Relaxed point defects in Sc2O3 (Ia-3)

Each is one defect in a periodic cell, named by the atoms that it adds and removes. Nearby atoms may have rearranged, and its site needn't be the most stable one. Unless it was free, the lattice is the bulk crystal's, which may come from another functional.

One interstitial Cl atom (ClO96Sc64, charge +1), loosely relaxed in r2SCAN:
161
Lattice="-9.8356 -9.8356 0 -9.8356 0 -9.8356 0 -9.8356 -9.8356" pbc="T T T"
O -11.182 -11.13 -18.748
O -13.805 -13.349 -18.385
O -16.041 -15.689 -18.286
Sc -12.651 -14.752 -17.22
Sc -11.951 -9.867 -17.208
Sc -14.767 -12.291 -16.865
Sc -9.892 -7.309 -16.889
Cl -9.523 -10.348 -16.261
O -8.457 -8.841 -16.334
O -16.05 -13.821 -16.155
O -15.66 -18.276 -16.066
O -13.808 -16.149 -16.056
O -10.983 -11.587 -16.094
O -13.486 -10.772 -16.124
O -18.285 -16.077 -15.7
O -13.398 -13.487 -15.689
O -11.256 -8.526 -15.595
Sc -12.286 -16.86 -14.764
Sc -14.759 -14.772 -14.764
Sc -9.853 -14.735 -14.769
Sc -17.214 -12.653 -14.765
Sc -7.304 -7.711 -14.757
Sc -12.408 -12.026 -14.68
Sc -9.828 -4.929 -14.739
Sc -10.111 -9.559 -14.165
O -13.341 -18.385 -13.819
O -16.133 -16.06 -13.825
O -11.255 -13.493 -13.785
O -13.369 -8.535 -13.799
O -8.545 -11.018 -13.727
O -10.768 -16.148 -13.476
O -15.689 -13.379 -13.477
O -13.464 -15.703 -13.365
O -18.373 -13.83 -13.362
O -8.559 -13.778 -13.378
O -13.893 -11.215 -13.448
O -6.18 -8.907 -13.369
O -8.807 -8.3 -13.396
O -10.787 -6.328 -13.448
O -11.251 -10.868 -13.245
Sc -14.725 -17.225 -12.639
Sc -9.84 -12.324 -12.611
Sc -16.841 -14.764 -12.306
Sc -11.948 -14.78 -12.284
Sc -2.794 -9.838 -12.3
Sc -11.95 -4.903 -12.3
Sc -12.746 -9.834 -12.249
Sc -7.672 -9.82 -12.241
Sc -9.828 -17.207 -11.957
Sc -14.76 -12.324 -11.943
Sc -4.914 -12.289 -11.95
Sc -9.816 -7.298 -11.873
O -16.033 -10.778 -11.262
O -11.108 -8.888 -11.324
O -11.111 -18.729 -11.238
O -8.548 -15.674 -11.238
O -13.456 -13.825 -11.227
O -18.73 -11.231 -11.179
O -6.187 -10.77 -11.216
O -8.519 -5.833 -11.212
O -10.775 -13.374 -11.107
O -8.885 -11.234 -11.105
O -13.828 -8.422 -11.12
O -3.967 -8.45 -11.118
O -5.847 -6.329 -11.129
O -10.769 -3.521 -11.139
O -11.222 -16.054 -10.771
O -16.126 -13.493 -10.795
O -6.31 -13.454 -10.778
O -13.375 -11.139 -10.761
O -3.511 -11.122 -10.777
O -11.229 -6.189 -10.764
O -8.436 -8.538 -10.747
Sc -7.373 -16.848 -9.856
Sc -17.184 -11.946 -9.909
Sc -14.742 -9.833 -9.856
Sc -9.824 -4.927 -9.852
Sc -12.294 -2.807 -9.855
Sc -14.738 -14.774 -9.843
Sc -9.839 -14.753 -9.836
Sc -4.922 -14.739 -9.843
Sc -12.294 -12.658 -9.829
Sc -7.376 -11.948 -9.821
Sc -9.837 -9.845 -9.846
Sc -4.9 -9.842 -9.824
Sc -12.291 -7.722 -9.847
Sc -2.445 -7.738 -9.835
Sc -7.354 -7.025 -9.819
O -8.44 -13.469 -8.893
O -11.231 -11.128 -8.911
O -16.104 -8.527 -8.942
O -6.292 -8.549 -8.899
O -13.351 -6.2 -8.917
O -3.514 -6.224 -8.891
O -8.412 -3.651 -8.939
O -8.906 -16.144 -8.554
O -15.621 -11.251 -8.582
O -10.773 -8.437 -8.58
O -8.887 -6.312 -8.551
O -8.404 -0.91 -8.634
O -13.818 -13.379 -8.546
O -5.857 -11.229 -8.546
O -13.452 -8.896 -8.458
O -0.946 -8.444 -8.534
O -11.119 -4.01 -8.48
O -11.128 -13.818 -8.436
O -8.552 -10.772 -8.439
O -3.609 -8.923 -8.424
O -6.19 -5.857 -8.435
Sc -9.803 -2.566 -7.854
Sc -14.73 -7.364 -7.752
Sc -9.837 -12.299 -7.727
Sc -4.91 -7.384 -7.723
Sc -16.727 -9.86 -7.485
Sc -7.729 -14.758 -7.381
Sc -11.937 -9.836 -7.391
Sc -7.031 -9.83 -7.379
Sc -7.714 -4.929 -7.369
Sc -2.825 -4.91 -7.377
Sc -9.84 -7.369 -7.04
Sc -4.907 -2.474 -7.02
O -13.459 -10.776 -6.324
O -8.551 -8.883 -6.327
O -11.127 -5.843 -6.324
O -1.307 -5.842 -6.301
O -6.227 -3.952 -6.301
O -8.906 -13.382 -6.206
O -10.773 -11.231 -6.217
O -5.866 -8.432 -6.21
O -4.007 -6.291 -6.203
O -8.89 -3.527 -6.242
O -6.322 -11.123 -5.863
O -11.231 -8.542 -5.879
O -8.453 -6.196 -5.86
O -3.531 -3.624 -5.854
O -6.315 -1.269 -5.872
Sc -12.286 -11.943 -4.927
Sc -14.729 -9.84 -4.923
Sc -9.836 -9.833 -4.937
Sc -4.939 -9.818 -4.925
Sc -7.39 -7.713 -4.926
Sc -2.511 -6.981 -4.902
Sc -4.949 -4.885 -4.916
Sc -7.419 -2.743 -4.927
O -8.442 -11.128 -4.009
O -6.33 -6.182 -3.981
O -1.395 -3.64 -3.992
O -8.903 -8.444 -3.647
O -5.891 -3.48 -3.638
O -3.97 -1.396 -3.634
O -11.12 -10.775 -3.539
O -6.217 -8.871 -3.53
O -3.654 -5.828 -3.518
Sc -9.833 -12.295 -2.837
Sc -4.942 -7.352 -2.816
Sc -7.729 -9.832 -2.488
Sc -7.037 -4.892 -2.467
O -3.63 -3.972 -1.401
O -5.859 -6.289 -1.298
O -8.426 -8.53 -0.967
Sc -9.801 -9.832 -0.036
